Relaxed structures from a DFT study of these cases:
- the reaction O-H* + Si(nPr)(OMe)3 → O-Si(nPr)(OMe)2* + MeOH (Si(nPr)(OMe)3 = trimethoxy(propyl)silane) on methylated amorphous SiO2 (a model of SiOCH), with 2.8 Si-CH3 and 1.4 OH per nm²
- trimethoxy(propyl)silane adsorbed on methylated amorphous SiO2 (a model of SiOCH), with 2.8 Si-CH3 and 1.4 OH per nm²

They can include metastable forms and reference structures, such as a clean host or a free molecule. Learned potentials proposed many of the starting structures, and made any amorphous part.

A slab (C9H32O58Si30), relaxed in r2SCAN+rVV10 with the first 34 atoms held:
129
Lattice="12.0481 0 0 -0.1842 12.0409 0 0 0 35" pbc="T T F"
H 6.495 8.504 6
H 1.397 2.37 6.221
H 5.891 4.253 6.189
H 11.44 11.547 6.236
O 0.269 11.59 6.618
O 0.771 2.226 6.933
O 8.161 3.645 7.092
H 10.634 4.226 7.212
Si 6.606 3.958 7.436
Si 6.571 8.685 7.449
Si 0.771 0.764 7.654
O 7.192 10.182 7.744
H 2.94 4.14 7.884
Si 9.444 3.98 8.027
O 5.941 2.668 8.148
O 7.549 7.546 8.092
O 5.076 8.57 8.086
O 2.237 0.405 8.21
O 6.488 5.182 8.481
O 9.145 0.083 8.704
O 11.695 0.874 8.784
O 9.067 5.368 8.81
O 3.884 10.753 8.875
O 9.703 2.679 8.951
Si 7.654 6.183 8.968
Si 7.948 10.878 9
Si 3.326 0.06 9.346
Si 10.2 1.178 9.301
Si 4.285 9.267 9.312
O 8.806 9.659 9.647
O 2.968 8.441 9.835
O 6.863 11.426 10.101
O 5.329 9.28 10.562
O 2.308 11.819 10.685
Si 3.015 4.301 9.33
O 3.008 5.894 9.478
O 4.473 1.164 9.663
Si 5.367 2.516 9.671
O 4.383 3.746 9.99
O 1.798 3.599 10.143
O 7.302 6.468 10.513
Si 2.845 7.028 10.588
O 6.534 2.632 10.815
O 10.325 1.085 10.903
Si 9.202 9.483 11.213
O 1.402 6.797 11.301
O 11.727 3.26 11.538
O 10.683 10.025 11.478
O 4.128 7.04 11.594
Si 1.299 3.314 11.659
O 9.016 7.97 11.72
Si 7.094 11.471 11.715
Si 10.469 2.332 11.925
O 9.044 3.158 11.87
Si 7.669 7.095 11.948
Si 4.966 8.409 11.923
Si 7.581 2.416 12.039
Si 2.006 0.294 12.13
O 7.936 0.852 12.058
O 8.179 10.356 12.097
O 1.972 1.929 12.2
O 0.314 11.839 12.332
O 6.407 7.969 12.518
O 1.683 4.572 12.639
O 5.867 11.278 12.748
Si 1.152 6.117 12.761
Si 11.443 10.602 12.78
O 3.981 9.263 12.872
O 7.993 5.959 13.024
O 0.296 9.356 13.269
O 2.734 11.622 13.263
O 10.769 1.813 13.413
O 11.696 6.113 13.379
O 7.087 2.761 13.546
H 9.227 3.901 13.736
O 1.927 7.159 13.754
O 10.412 11.23 13.882
Si 3.354 10.289 13.968
Si 1.142 8.481 14.343
Si 5.965 11.256 14.415
Si 10.33 0.69 14.494
O 9.194 4.299 14.616
Si 8.498 5.78 14.563
H 7.056 9.12 14.697
H 8.275 10.386 14.736
O 8.783 0.992 14.827
O 6.229 0.738 14.938
H 2.233 1.575 14.876
Si 7.395 1.86 14.912
H 4.224 3.252 14.918
Si 11.279 6.509 14.943
O 9.689 6.84 14.937
O 2.28 9.482 14.882
H 1.114 2.909 15.042
O 4.53 10.73 14.955
H 3.057 4.561 15.069
C 7.268 10.13 15.053
H 6.242 5.413 15.417
O 0.048 7.879 15.373
C 1.709 2.189 15.616
C 3.642 3.835 15.639
C 7.09 6.032 15.713
H 6.774 7.076 15.672
O 11.197 0.863 15.826
H 11.322 4.244 15.91
C 11.772 5.207 16.145
H 7.228 10.124 16.145
H 0.811 5.102 16.161
H 4.336 4.394 16.271
C 7.292 2.76 16.506
C 2.743 2.93 16.472
Si 0.592 1.072 16.576
H 6.363 3.323 16.587
H 8.133 3.425 16.673
H 7.348 5.803 16.747
O 1.196 11.701 16.719
H 3.355 2.202 17.015
H -0.117 10.126 17.065
H 2.23 3.521 17.237
H 11.46 5.503 17.15
H 7.283 1.998 17.29
C 0.749 10.616 17.52
H 1.561 9.893 17.586
H 10.393 2.387 17.7
O 0.241 1.606 18.075
C 11.152 2.341 18.486
H 0.485 10.956 18.525
H 11.446 3.357 18.757
H 10.716 1.857 19.362

A slab (C9H32O58Si30), relaxed in r2SCAN+rVV10 with the first 34 atoms held:
129
Lattice="12.0481 0 0 -0.1842 12.0409 0 0 0 35" pbc="T T F"
H 6.495 8.504 6
H 1.397 2.37 6.221
H 5.891 4.253 6.189
H 11.44 11.547 6.236
O 0.269 11.59 6.618
O 0.771 2.226 6.933
O 8.161 3.645 7.092
H 10.634 4.226 7.212
Si 6.606 3.958 7.436
Si 6.571 8.685 7.449
Si 0.771 0.764 7.654
O 7.192 10.182 7.744
H 2.94 4.14 7.884
Si 9.444 3.98 8.027
O 5.941 2.668 8.148
O 7.549 7.546 8.092
O 5.076 8.57 8.086
O 2.237 0.405 8.21
O 6.488 5.182 8.481
O 9.145 0.083 8.704
O 11.695 0.874 8.784
O 9.067 5.368 8.81
O 3.884 10.753 8.875
O 9.703 2.679 8.951
Si 7.654 6.183 8.968
Si 7.948 10.878 9
Si 3.326 0.06 9.346
Si 10.2 1.178 9.301
Si 4.285 9.267 9.312
O 8.806 9.659 9.647
O 2.968 8.441 9.835
O 6.863 11.426 10.101
O 5.329 9.28 10.562
O 2.308 11.819 10.685
Si 3.015 4.301 9.331
O 3.008 5.895 9.479
O 4.473 1.165 9.663
Si 5.367 2.516 9.671
O 4.383 3.747 9.99
O 1.799 3.599 10.144
O 7.303 6.467 10.514
Si 2.845 7.028 10.589
O 6.533 2.631 10.815
O 10.327 1.087 10.902
Si 9.203 9.482 11.212
O 1.404 6.796 11.304
O 11.728 3.263 11.539
O 10.685 10.022 11.476
O 4.129 7.041 11.594
Si 1.3 3.316 11.66
O 9.017 7.969 11.72
Si 7.096 11.472 11.715
Si 10.469 2.335 11.922
O 9.044 3.16 11.864
Si 7.669 7.095 11.95
Si 4.966 8.409 11.923
Si 7.583 2.417 12.037
Si 2.005 0.294 12.13
O 7.94 0.852 12.056
O 8.181 10.357 12.096
O 1.969 1.929 12.202
O 0.314 11.836 12.332
O 6.408 7.971 12.518
O 1.688 4.572 12.641
O 5.869 11.28 12.749
Si 1.157 6.117 12.765
Si 11.443 10.599 12.779
O 3.982 9.263 12.874
O 7.992 5.962 13.029
O 0.294 9.353 13.272
O 2.733 11.622 13.263
O 10.764 1.815 13.409
O 11.703 6.108 13.387
O 7.093 2.759 13.546
H 9.228 3.905 13.735
O 1.933 7.162 13.755
O 10.41 11.228 13.879
Si 3.354 10.29 13.969
Si 1.142 8.48 14.347
Si 5.965 11.259 14.416
Si 10.332 0.689 14.487
O 9.19 4.299 14.617
Si 8.501 5.783 14.567
H 7.034 9.117 14.73
H 8.27 10.368 14.712
O 8.785 0.983 14.829
O 6.23 0.741 14.939
H 2.296 1.552 14.923
Si 7.4 1.859 14.912
O 9.696 6.839 14.939
O 2.275 9.489 14.885
H 1.191 2.907 15.026
H 4.259 3.295 14.952
Si 11.286 6.502 14.952
O 4.53 10.734 14.955
H 3.078 4.591 15.113
C 7.267 10.133 15.055
H 6.233 5.459 15.419
O 0.054 7.875 15.38
C 1.76 2.192 15.632
C 3.67 3.864 15.677
C 7.102 6.042 15.726
H 6.819 7.096 15.72
O 11.21 0.864 15.811
H 11.337 4.229 15.907
C 11.775 5.196 16.15
H 7.25 10.154 16.148
H 0.815 5.099 16.174
H 4.355 4.424 16.317
C 7.307 2.761 16.505
C 2.776 2.945 16.5
Si 0.581 1.141 16.584
H 6.417 3.386 16.563
H 8.187 3.37 16.695
H 7.36 5.774 16.751
O 1.135 11.752 16.827
H 3.393 2.223 17.045
H 11.653 10.354 17.032
H 11.455 5.477 17.156
H 7.226 2.003 17.288
H 2.247 3.527 17.261
H 1.236 9.821 17.474
C 0.541 10.659 17.51
H 10.156 1.695 17.941
O 0.181 1.89 17.976
C 10.982 1.842 18.644
H 0.344 10.91 18.557
H 10.834 2.786 19.171
H 10.97 1.029 19.376
